Relaxed surfaces of Bi2Ti2O7 (P31)

Miller indices refer to the conventional cell with roughly a = 7.4 Å, c = 18.0 Å. A slab's termination, or an adsorbate's site, needn't be the most stable one. Unless it was free, the lattice is the bulk crystal's, which may come from another functional.

A (01-14) slab (36 Bi, 126 O and 36 Ti atoms), relaxed in r2SCAN with the first 66 atoms held:
198
Lattice="7.4048 0 0 0 31.3664 0 0 0 24.5704" pbc="T T F"
O 6.413 16.771 11.041
O 6.426 6.388 11.099
O 2.585 19.381 11.145
O 6.37 27.269 11.077
O 3.613 6.532 11.193
O 7.328 8.983 11.186
O 2.799 9.097 11.199
O 3.587 16.931 11.16
O 7.163 19.404 11.165
O 3.526 27.411 11.178
O 2.633 29.969 11.242
O 7.074 30.007 11.198
Bi 0.921 5.333 11.314
Bi 0.886 26.296 11.346
Bi 5.177 31.155 11.25
Bi 4.586 10.4 11.361
Bi 0.839 15.632 11.396
Ti 1.223 10.482 11.513
Ti 1.336 20.868 11.502
Ti 1.31 31.306 11.539
Ti 4.953 5.086 11.588
Ti 4.916 15.548 11.592
Bi 5.047 21.196 11.6
Ti 4.941 26.027 11.608
O 3.57 3.77 11.947
O 2.698 22.039 11.912
O 3.589 24.63 11.94
O 7.103 1.229 11.983
O 2.518 1.265 12.017
O 2.738 11.617 12.007
O 7.343 11.738 12.029
O 3.613 14.199 11.953
O 7.155 22.045 11.987
O 6.386 24.798 12.03
O 6.379 3.913 12.072
O 6.415 14.361 12.071
Bi 3.181 18.105 12.939
O 1.312 6.661 13.026
O 1.163 17.106 13.019
Bi 3.217 28.608 12.978
Bi 3.327 7.581 13.088
O 5.003 9.227 13.097
O 4.873 19.678 13.094
O 1.227 27.672 13.097
O 4.933 30.228 13.161
Ti 3.021 2.543 13.284
Ti 6.751 2.486 13.282
Bi 7.041 8.143 13.287
Ti 6.77 12.935 13.326
Bi 6.97 18.596 13.29
O 4.937 22.58 13.329
Ti 6.863 23.469 13.295
O 1.246 24.011 13.308
O 4.805 5.814 13.415
O 1.151 9.69 13.422
Ti 3.02 13.086 13.384
O 1.305 13.758 13.442
O 4.854 16.278 13.391
O 1.155 20.09 13.383
Ti 3.027 23.498 13.401
O 4.817 26.698 13.391
O 1.081 30.596 13.412
O 4.896 1.858 13.53
O 1.215 3.264 13.486
O 5.014 12.212 13.461
Bi 6.941 29.052 13.482
O 2.721 0.981 7.446
O 7.377 1.212 7.376
O 3.708 3.874 7.417
O 6.498 4.144 7.409
O 2.755 11.419 7.41
O 7.382 11.603 7.387
O 6.072 14.295 7.356
O 0.01 22.089 7.357
O 6.142 24.812 7.361
O 3.284 14.565 7.458
O 2.789 21.889 7.542
O 3.306 24.987 7.503
Bi 4.451 10.054 7.649
Bi 4.389 30.996 7.626
Bi 0.79 5.608 7.701
Bi 1.565 16.053 7.749
Bi 1.642 26.398 7.713
Bi 4.506 20.438 7.762
Ti 1.106 0.004 8.101
Ti 4.904 5.083 8.109
Ti 1.18 10.456 8.082
Ti 4.98 15.553 8.102
Ti 1.146 20.874 8.092
Ti 4.97 25.961 8.108
O 6.373 6.499 8.34
O 2.683 9.031 8.341
O 7.402 8.999 8.34
O 3.494 16.93 8.294
O 6.225 16.914 8.321
O 2.621 19.48 8.288
O 7.331 19.47 8.329
O 3.465 27.402 8.344
O 6.171 27.423 8.294
O 7.317 29.924 8.304
O 3.686 6.498 8.352
O 2.625 29.977 8.365
Bi 6.811 2.561 8.92
Bi 6.716 12.983 8.883
Bi 6.778 23.434 8.875
O 4.923 1.109 9.005
Bi 3.116 2.636 9.017
O 4.879 11.573 9.026
Bi 3.046 13.108 9
O 1.21 4.05 9.085
O 1.133 14.508 9.137
O 4.939 22.113 9.063
Bi 3.07 23.424 9.102
O 1.159 25.081 9.236
O 4.885 19.049 9.517
Ti 6.726 28.669 9.481
O 1.287 6.884 9.641
Ti 3.101 7.661 9.608
Ti 6.732 7.941 9.637
O 4.969 8.642 9.612
O 1.253 17.345 9.597
Ti 3.072 18.204 9.647
Ti 6.722 18.253 9.566
O 4.884 29.492 9.644
O 1.138 0.703 9.749
O 4.93 4.293 9.727
O 1.24 11.177 9.732
O 4.885 14.748 9.719
O 1.176 21.622 9.734
O 4.924 25.22 9.723
O 1.211 27.897 9.698
Ti 3.06 28.664 9.662
O 2.7 22.044 14.721
O 3.451 24.813 14.702
O 2.646 1.147 14.758
O 2.738 11.64 14.779
O 6.462 14.398 14.811
O 7.152 1.313 14.906
O 6.397 3.836 14.93
O 3.577 14.216 14.944
O 7.224 22.243 14.881
O 6.363 24.692 14.859
O 3.411 3.821 15.024
Bi 1.35 4.933 14.993
O 7.292 11.844 14.958
Bi 1.024 15.413 15.044
Bi 4.631 0.298 15.094
Bi 4.726 10.674 15.077
Bi 4.605 21.093 15.133
Bi 1.6 25.892 15.095
Ti 5.021 15.588 15.197
Ti 5.067 25.953 15.175
Ti 5.084 5.111 15.258
Ti 1.328 10.456 15.304
Ti 1.265 20.887 15.345
Ti 1.224 0.082 15.387
O 6.491 6.447 15.579
O 3.319 6.461 15.585
O 7.118 9.104 15.571
O 6.553 16.885 15.621
O 3.395 16.965 15.552
O 7.168 19.555 15.626
O 3.213 27.326 15.594
O 6.423 27.298 15.64
O 2.804 9.176 15.661
O 7.081 29.948 15.655
O 2.798 19.687 15.77
O 2.684 30.069 15.775
Ti 6.793 7.783 16.74
O 4.956 12.054 16.713
O 1.267 14.159 16.709
O 4.77 1.633 16.761
Bi 6.989 2.417 16.814
O 1.263 3.818 16.776
Ti 3.082 7.767 16.758
Ti 3.14 18.183 16.768
Ti 6.843 18.221 16.785
O 4.766 22.559 16.787
Bi 7.106 23.252 16.756
O 1.653 24.535 16.776
Ti 6.708 28.626 16.81
Ti 2.989 28.667 16.805
O 1.06 0.728 17.032
O 1.175 10.99 17.049
Bi 7.183 12.601 17.009
O 4.876 15.158 17.016
O 1.073 21.6 17.013
O 4.73 25.457 16.988
O 4.913 4.667 17.053
Bi 3.504 13.576 17.085
Bi 3.412 3.194 17.226
O 1.237 7.525 17.311
O 4.952 8.035 17.291
O 1.264 17.932 17.33
O 4.984 18.48 17.315
O 4.869 28.857 17.343
O 1.173 28.337 17.375
Bi 3.526 23.968 17.712

A (01-14) slab (36 Bi, 126 O and 36 Ti atoms), relaxed in r2SCAN with the first 78 atoms held:
198
Lattice="7.4048 0 0 0 31.3664 0 0 0 25.7359" pbc="T T F"
O 2.667 1.146 11.041
O 2.71 22.015 11.005
O 7.228 1.289 11.141
O 2.724 11.632 11.062
O 3.626 14.227 11.15
O 7.289 22.175 11.124
O 3.461 24.649 11.129
O 6.288 24.626 11.109
O 6.335 3.847 11.205
O 3.371 3.885 11.162
Bi 1.474 5.032 11.214
O 7.316 11.776 11.157
O 6.501 14.341 11.163
Bi 4.588 0.174 11.31
Bi 4.623 10.577 11.278
Bi 0.883 15.644 11.324
Bi 4.541 20.877 11.36
Ti 5.012 5.184 11.502
Ti 4.926 15.726 11.477
Ti 5.038 26.112 11.466
Ti 1.251 10.331 11.551
Ti 1.213 20.792 11.556
Bi 1.345 26.44 11.564
Ti 1.239 31.271 11.572
O 3.401 6.473 11.946
O 7.273 9.014 11.911
O 7.316 19.444 11.917
O 6.401 27.283 11.875
O 7.292 29.874 11.904
O 6.22 6.509 11.981
O 2.677 9.158 12.036
O 6.44 16.861 11.971
O 3.641 16.982 11.993
O 2.713 19.605 12.035
O 3.452 27.289 11.951
O 2.683 30.042 11.993
Bi 6.919 2.486 12.942
Bi 6.883 23.349 12.903
O 5.015 11.905 12.99
O 4.865 22.35 12.983
O 4.93 1.55 13.061
O 1.231 4.106 13.125
Bi 7.029 12.826 13.052
O 1.301 14.471 13.061
O 1.17 24.922 13.058
Ti 3.049 7.731 13.246
Ti 6.724 7.787 13.248
Bi 3.338 13.387 13.25
Ti 3.068 18.179 13.29
Ti 6.722 18.33 13.348
Bi 3.267 23.84 13.254
O 4.857 25.334 13.347
O 1.235 27.824 13.293
Ti 3.16 28.713 13.259
O 4.949 29.255 13.272
O 1.115 0.576 13.355
Bi 3.239 2.93 13.446
O 4.784 4.474 13.376
O 1.103 11.058 13.378
O 4.853 14.934 13.386
O 1.311 17.456 13.425
O 5.008 19.003 13.406
O 1.151 21.522 13.355
Ti 6.729 28.742 13.365
O 1.194 7.103 13.494
O 4.917 8.508 13.45
O 6.37 6.391 14.731
O 6.413 27.259 14.695
O 3.526 6.534 14.832
O 6.426 16.877 14.753
O 3.613 17.02 14.848
O 7.328 19.472 14.84
O 3.587 27.42 14.814
O 2.585 29.87 14.8
O 7.163 29.893 14.819
O 2.633 9.091 14.896
O 7.074 9.129 14.853
O 2.799 19.586 14.853
O 6.165 26.854 6.913
O 7.259 30.5 6.982
O 4.326 16.861 7.169
O 2.434 19.55 7.188
O 3.703 6.491 7.319
O 2.728 9.383 7.327
O 6.447 6.2 7.432
O 7.336 9.163 7.395
Bi 0.563 25.986 7.447
O 3.441 27.198 7.423
O 2.606 30.098 7.434
Bi 5.503 0.134 7.475
Bi 4.405 10.727 7.555
O 6.999 19.705 7.589
Bi 0.71 4.75 7.653
Bi 1.179 14.864 7.682
Bi 5.301 21.287 7.777
Ti 1.346 20.821 8.035
Ti 4.815 26.108 7.994
Ti 1.268 31.195 7.984
Ti 4.802 5.23 8.058
Ti 1.157 10.322 8.062
Ti 4.885 15.466 8.139
O 2.389 1.355 8.241
O 6.463 14.427 8.168
O 7.265 22.16 8.195
O 3.571 3.836 8.266
O 6.277 3.835 8.309
O 2.694 11.777 8.29
O 7.377 11.809 8.326
O 3.443 14.38 8.314
O 2.614 22.048 8.292
O 3.772 24.577 8.264
O 7.1 1.256 8.372
O 6.449 24.828 8.397
O 1.093 16.721 8.543
Bi 3.157 18.165 8.553
O 1.222 6.418 8.914
Bi 3.098 7.726 8.917
Bi 6.802 7.786 8.943
O 0.948 27.527 8.885
Bi 2.976 28.605 8.875
O 4.854 9.389 9.074
O 4.862 19.602 9.148
O 5.147 30.246 9.112
Bi 6.902 18.554 9.342
Ti 2.994 2.544 9.445
O 1.151 3.437 9.562
O 4.96 12.296 9.627
Ti 6.795 12.881 9.645
O 1.263 13.822 9.61
O 5.015 22.471 9.588
Ti 3.09 23.504 9.569
Ti 6.955 23.5 9.619
O 1.284 24.107 9.573
O 1.017 30.413 9.64
O 4.862 1.836 9.739
Ti 6.645 2.504 9.66
O 4.813 5.987 9.689
O 1.246 9.585 9.674
Ti 3.081 13.032 9.746
O 4.996 16.343 9.686
O 1.252 19.94 9.674
O 4.981 26.879 9.66
Bi 6.744 28.851 9.915
Bi 5.143 10.097 15.043
Bi 0.872 5.546 15.113
Bi 0.943 15.977 15.12
Bi 5.357 20.631 15.088
Bi 0.918 26.257 15.128
Ti 1.251 10.228 15.233
Ti 1.446 20.777 15.156
Ti 4.996 15.663 15.33
Ti 1.35 31.306 15.258
Bi 4.828 0.306 15.441
O 7.16 1.239 15.412
Ti 4.948 5.203 15.365
Ti 4.925 26.186 15.383
O 6.976 11.761 15.467
O 3.44 14.282 15.49
O 2.742 1.093 15.648
O 3.523 3.839 15.573
O 2.687 11.658 15.606
O 2.803 22.126 15.586
O 7.046 22.115 15.559
O 3.461 24.766 15.632
O 6.475 3.972 15.664
O 6.509 14.467 15.701
O 6.497 24.865 15.755
Ti 6.858 2.495 16.661
Ti 3.049 12.973 16.699
Ti 6.765 12.985 16.731
Bi 3.481 18.045 16.743
O 1.15 27.636 16.7
Bi 3.254 28.603 16.67
O 0.987 6.935 16.799
Bi 3.387 7.517 16.768
O 5.208 8.852 16.795
O 1.166 17.352 16.789
O 5.412 19.303 16.79
Ti 3.108 23.425 16.758
Ti 6.802 23.423 16.772
O 4.885 30.112 16.83
Bi 6.995 29.152 16.926
O 5.044 1.812 17.002
O 4.827 5.951 17
O 4.732 16.3 17.01
O 1.182 20.314 17.014
O 4.848 26.924 16.977
O 1.081 30.646 16.976
Ti 3.101 2.767 17.118
O 0.954 9.877 17.06
O 1.106 2.743 17.288
O 4.944 12.72 17.27
O 1.219 13.263 17.271
O 4.981 23.112 17.32
O 1.257 23.669 17.299
Bi 7.139 8.326 17.689
Bi 7.348 18.83 17.665
O 3.48 3.625 18.447

A (01-11) slab (24 Bi, 84 O and 24 Ti atoms), relaxed in r2SCAN with the first 55 atoms held:
132
Lattice="7.4048 0 0 -3.7024 19.1573 0 0 0 26.759" pbc="T T F"
O 2.633 7.544 11.221
O -0.331 7.601 11.208
O -0.903 13.987 11.209
O 5.015 10.943 11.292
O 1.163 17.324 11.28
O 1.227 4.598 11.408
Bi 3.181 18.185 11.793
Bi 3.217 5.43 11.852
Bi 5.177 8.507 11.914
Bi -0.376 11.658 11.875
Bi 0.883 14.957 12.094
Ti 5.038 2.113 12.217
Ti 1.31 8.464 12.237
Ti -2.479 14.935 12.266
Bi 3.338 12.001 12.361
Bi -0.435 18.383 12.363
Bi 1.345 2.325 12.486
Bi -0.463 5.501 12.52
O 1.17 0.222 12.828
O 1.301 12.995 12.833
O 4.933 6.647 12.937
O 6.401 2.832 13.228
O 4.857 0.391 13.302
O 3.452 2.793 13.293
O -0.301 9.26 13.344
O -0.965 15.576 13.325
O 1.081 6.802 13.355
O 2.518 9.269 13.393
O 4.853 13.186 13.366
O 3.641 15.662 13.413
O 1.235 2.454 14.697
O -0.113 4.93 14.749
O 3.57 11.354 14.783
O -0.089 17.715 14.774
O 2.683 5.016 14.919
O 1.311 15.221 14.855
O 4.896 8.879 14.97
O -1.026 11.398 14.969
O 2.713 17.778 14.963
Bi 0.839 0.049 15.147
Ti -0.653 9.534 15.132
Ti 3.16 3.2 15.183
Bi 4.588 6.634 15.227
Ti 3.021 9.58 15.165
Bi 0.921 12.995 15.17
Ti 3.068 15.889 15.163
Ti 6.729 3.162 15.286
Ti 1.239 6.262 15.285
Ti 4.953 12.636 15.251
Ti -0.683 15.979 15.298
Ti 1.213 19.024 15.258
O 6.413 1.183 15.515
O 4.949 3.635 15.507
O 2.667 7.583 15.569
O -0.978 13.981 15.604
O -1.311 7.221 7.347
O 0.102 13.474 7.441
O 3.673 2.819 8.743
O 5.035 0.374 8.762
O 1.303 6.733 8.848
O -0.074 9.312 8.784
O 3.75 15.592 8.764
O 6.379 2.842 8.895
Ti -0.765 7.45 8.87
O 2.667 9.229 8.864
O -2.406 13.179 8.865
Bi 4.755 11.098 9.034
Ti -0.428 13.798 8.956
O -0.887 15.788 8.952
Bi 0.91 17.267 9.015
Bi 0.954 4.624 9.133
O 1.267 1.418 9.153
O -0.969 18.311 9.16
Ti 3.074 1.128 9.285
Ti 6.732 1.082 9.29
Ti 1.18 10.419 9.325
O 2.752 11.929 9.283
Ti 4.927 4.039 9.365
O -1.01 5.395 9.392
Ti 3.003 7.535 9.373
Ti 3.156 13.907 9.399
Ti -2.416 16.787 9.357
O 3.549 5.476 9.65
O 3.611 18.271 9.634
O 4.85 7.894 9.717
O -0.081 11.866 9.705
O 1.4 14.416 9.709
O 3.434 1.167 11.091
O 6.367 1.161 11.102
O 4.868 3.689 11.134
O 1.235 10.062 11.128
O 3.599 13.954 11.172
O -2.48 16.536 11.162
O 3.597 1.25 15.666
O -0.25 7.649 15.742
O 1.221 10.065 15.702
O 3.632 14.047 15.742
O -2.407 16.542 15.727
O 2.644 3.313 17.016
O 1.019 5.704 17.018
O -0.324 3.182 17.124
O 3.36 9.834 17.093
O 4.985 12.208 17.143
O -0.055 16.056 17.075
O 1.128 18.603 17.149
O 2.88 16.151 17.242
O 1.032 0.307 17.317
O -0.89 9.773 17.276
O 1.435 12.814 17.305
O 4.601 6.879 17.524
Bi 3.143 1.439 17.947
Bi 1.398 10.476 17.89
Bi -0.585 7.673 17.953
Bi 3.488 13.471 18.035
Bi -2.64 17.008 18.028
Bi 5.36 4.325 18.114
Ti 4.707 10.427 18.191
Ti 1.657 17.199 18.222
Ti 1.326 4.352 18.38
Bi 7.094 1.365 18.645
O 1.545 8.34 18.562
Bi -0.177 14.579 18.602
O 4.929 2.424 18.839
O -2.222 15.024 18.834
O 1.432 2.502 19.14
O 3.034 17.954 19.133
O -0.282 4.786 19.241
O 2.7 5.191 19.158
Bi 3.324 7.341 19.196
O 3.555 11.476 19.151
O 5.014 9.017 19.265
O 0.735 16.252 19.507

A (2-1-11) slab (36 Bi, 126 O and 36 Ti atoms), relaxed in r2SCAN with the first 70 atoms held:
198
Lattice="12.8255 0 0 6.4128 18.4279 0 0 0 25.5022" pbc="T T F"
O 11.922 16.468 10.699
O 9.355 17.293 10.898
O 12.057 2.618 10.977
O 10.358 10.259 11.024
Ti 6.396 10.737 11.225
O 15.612 11.08 11.204
O 3.371 4.05 11.347
Bi 12.484 10.842 11.256
O 7.297 0.292 11.364
Bi 3.523 1.575 11.378
Bi 9.363 1.731 11.422
O 13.671 4.835 11.446
O 6.953 12.555 11.372
Bi 14.872 14.013 11.437
O 12.739 13.317 11.643
Ti 5.421 4.455 11.705
Ti 11.677 4.504 11.666
O 4.977 6.335 11.728
Ti 8.529 13.58 11.709
O 5.472 2.444 11.849
O 10.167 14.742 11.787
O 17.025 14.706 11.932
O 9.885 3.83 12.146
O 3.6 8.52 12.174
O 14.362 16.108 12.181
O 7.147 4.704 12.341
O 7.817 9.934 12.336
Ti 10.664 16.598 12.401
O 6.825 16.931 12.372
Bi 7.829 7.657 12.477
O 4.781 0.02 12.568
O 11.59 6.158 12.611
Bi 13.638 7.636 12.561
O 5.203 10.795 12.628
Bi 17.367 16.71 12.591
Bi 12.796 1.468 12.68
O 10.725 0.767 12.936
Ti 6.427 1.044 12.93
Ti 15.978 10.358 12.874
O 9.291 12.259 12.913
O 9.812 8.339 13.031
Ti 9.65 10.401 13.018
O 8.019 2.19 13.063
O 2.173 2.159 13.21
Bi 2.212 4.296 13.222
O 14.2 9.755 13.193
O 7.819 14.419 13.339
O 11.567 10.586 13.355
O 12.348 3.548 13.505
Ti 8.47 4.151 13.539
O 11.929 15.816 13.591
O 4.681 4.437 13.681
Bi 4.976 13.382 13.71
Bi 12.042 13.54 13.72
O 9.305 16.719 13.658
O 9.063 5.929 13.83
Bi 4.326 7.226 13.777
O 15.893 12.054 13.796
O 15.012 6.692 13.998
Ti 10.695 6.946 14.102
Ti 7.531 16.323 14.091
Ti 13.991 16.287 14.112
O 13.52 18.136 14.111
O 14.057 14.246 14.18
O 6.453 8.08 14.291
O 12.362 8.084 14.276
O 5.51 15.724 14.326
O 15.767 16.549 14.525
O 5.644 1.874 14.604
O 3.945 9.515 14.65
O 13.876 13.484 7.346
Bi 10.2 2.486 7.389
O 5.686 3.211 7.526
O 9.994 4.773 7.636
O 4.014 11.076 7.6
O 1.112 1.24 7.748
Bi 2.927 2.58 7.744
Bi 6.103 11.353 7.783
Ti 13.148 11.898 7.78
O 8.915 12.465 7.816
O 7.082 5.731 7.873
Bi 8.229 14.538 7.929
O 16.263 15.985 7.863
O 6.142 13.417 8.01
O 11.665 7.101 8.053
O 11.986 3.257 8.187
Ti 5.417 4.825 8.346
Ti 15.152 14.562 8.286
Ti 11.723 5.323 8.398
O 10.209 9.824 8.354
O 10.229 15.185 8.384
O 11.15 0.684 8.501
O 3.528 4.601 8.54
O 14.32 10.858 8.506
Bi 6.81 7.948 8.63
O 13.633 5.507 8.699
O 8.125 16.971 8.654
O 8.671 2.584 8.835
Bi 14.18 7.775 8.771
O 13.179 18.024 8.85
O 5.038 6.807 8.99
O 11.962 12.002 9.039
Bi 10.307 17.268 8.96
Ti 17.015 17.328 8.952
O 4.135 1.42 9.054
Ti 12.915 1.732 9.079
Bi 6.431 1.771 9.123
Ti 9.349 11.281 9.149
Bi 8.562 4.974 9.288
Ti 16.136 10.869 9.3
O 15.995 13.351 9.26
O 3.3 9.043 9.422
O 1.67 2.978 9.469
O 7.681 10.611 9.469
O 14.155 15.237 9.64
Bi 10.626 8.279 9.707
O 8.376 7.247 9.829
O 5.182 11.407 9.803
O 6.065 4.243 9.926
O 18.374 16.489 9.854
Ti 2.056 4.788 9.991
O 11.055 5.335 10.063
Bi 5.569 13.917 10.07
Bi 11.366 14.19 10.052
O 7.703 14.783 10.141
O 15.759 17.545 10.146
O 2.539 6.711 10.232
O 12.882 8.706 10.19
O 9.629 12.771 10.327
O 0.595 0.413 10.387
Ti 7.445 17.053 10.353
Ti 13.706 17.14 10.403
Ti 4.276 7.716 10.533
O 5.899 8.796 10.514
Ti 12.879 10.042 14.809
O 9.022 10.497 14.796
O 13.392 11.815 14.928
O 9.726 3.363 14.97
O 7.194 4.2 15.017
O 7.31 17.987 15.01
Bi 8.507 13.216 15.116
Bi 3.014 0.795 15.22
Bi 9.871 0.91 15.169
Bi 6.331 10.017 15.246
Ti 5.336 3.748 15.325
O 11.39 5.724 15.385
Ti 14.982 12.774 15.477
O 16.578 13.974 15.462
Ti 11.63 3.728 15.578
O 6.307 12.665 15.575
O 3.454 3.026 15.741
O 11.801 1.774 15.803
O 8.091 15.356 15.775
O 13.589 4.076 15.907
O 10.105 7.881 15.883
O 14.16 9.227 15.947
O 13.288 16.201 15.892
O 10.698 13.355 16.042
O 11.531 10.237 16.058
Ti 16.934 15.965 16.067
O 4.851 5.44 16.189
Bi 13.787 7.089 16.213
O 17.579 17.749 16.193
Ti 9.506 9.608 16.328
Bi 6.396 0.761 16.356
Ti 16.146 9.602 16.372
Ti 12.863 0.169 16.527
O 15.725 11.391 16.486
O 10.652 18.193 16.631
O 7.762 9.124 16.72
O 8.484 1.387 16.761
O 1.552 1.489 16.828
O 6.094 2.878 16.946
Ti 2.038 3.338 16.858
Bi 8.293 3.628 16.884
O 14.082 13.604 16.908
Bi 10.828 15.988 16.861
Bi 6.646 7.081 16.976
O 3.07 7.608 17.035
O 5.041 9.626 16.961
O 5.484 15.252 17.117
O 11.04 4.048 17.237
Ti 13.916 15.353 17.338
Bi 10.685 6.317 17.449
Bi 11.448 11.921 17.371
O 15.654 16.001 17.357
O 8.182 5.869 17.492
Bi 5.467 13.189 17.457
Ti 3.875 6.028 17.647
Ti 7.596 15.596 17.58
O 9.66 10.893 17.657
O 6.935 17.408 17.735
O 12.505 7.306 17.821
O 2.67 4.641 18.004
O 7.376 13.809 18.051
O 9.228 15.862 18.234
O 12.404 15.675 18.304
O 5.221 6.54 18.638

A (0001) slab (12 Bi, 42 O and 12 Ti atoms), relaxed in r2SCAN with the first 33 atoms held:
66
Lattice="7.4048 0 0 -3.7024 6.4128 0 0 0 32.7482" pbc="T T F"
O 1.215 0.412 11.837
O -0.301 2.942 11.896
O 2.518 2.893 11.888
O 6.379 0.695 13.367
O 3.57 0.884 13.387
O 1.103 4.781 13.363
O -2.39 4.312 14.169
Ti 4.953 0.015 14.439
Bi -0.376 3.523 14.647
Bi 3.338 2.95 14.809
Bi -2.781 6.383 14.804
O 4.853 1.607 15.588
O 1.301 2.173 15.587
O -0.089 5.472 15.593
O 2.724 5.644 15.588
O 3.626 3.472 17.01
O -2.391 5.935 17.008
O -0.903 3.371 17.065
Ti -0.634 5.421 17.534
Ti 4.926 2.058 17.605
Ti 3.02 5.264 17.574
Bi 0.883 2.212 17.683
O 3.641 0.734 17.906
O 6.44 0.846 17.854
O 1.305 4.681 17.913
O 4.854 2.65 19.405
O -0.989 4.977 19.381
O 3.613 5.177 19.385
O 1.163 2.187 20.186
Ti 4.916 4.282 20.456
Bi 0.839 4.326 20.665
Bi -0.435 0.812 20.822
Bi 3.181 1.416 20.826
O 0.78 1.303 7.235
O 2.956 3.08 7.745
O 4.974 0.213 8.091
Bi 3.386 6.056 8.119
Ti 1.56 2.276 8.536
Bi 4.724 2.241 8.814
Bi -0.397 5.391 8.855
O -2.587 4.76 9.449
O 2.778 1.208 9.529
O 0.913 3.768 9.514
O -0.196 1.179 9.635
O 4.858 1.674 11.011
O -0.208 5.596 10.988
O 2.583 5.486 11.162
Ti 6.677 1.223 11.487
Ti 1.163 4.251 11.533
Bi 4.554 4.674 11.54
Ti 2.996 1.115 11.638
O -1.007 3.586 21.518
O 3.527 3.457 21.58
O -2.484 5.969 21.566
O 4.807 0.085 21.839
O -0.14 1.329 22.974
O 2.577 1.486 23.1
O 1.241 4.012 23.118
Ti 3.25 3.278 23.417
Ti -2.499 6.331 23.39
Ti -0.596 3.123 23.766
O 4.858 2.787 23.941
O 3.531 5.183 23.9
O -1.032 5.3 23.904
Bi 1.074 6.022 23.888
O 0.011 2.867 25.269
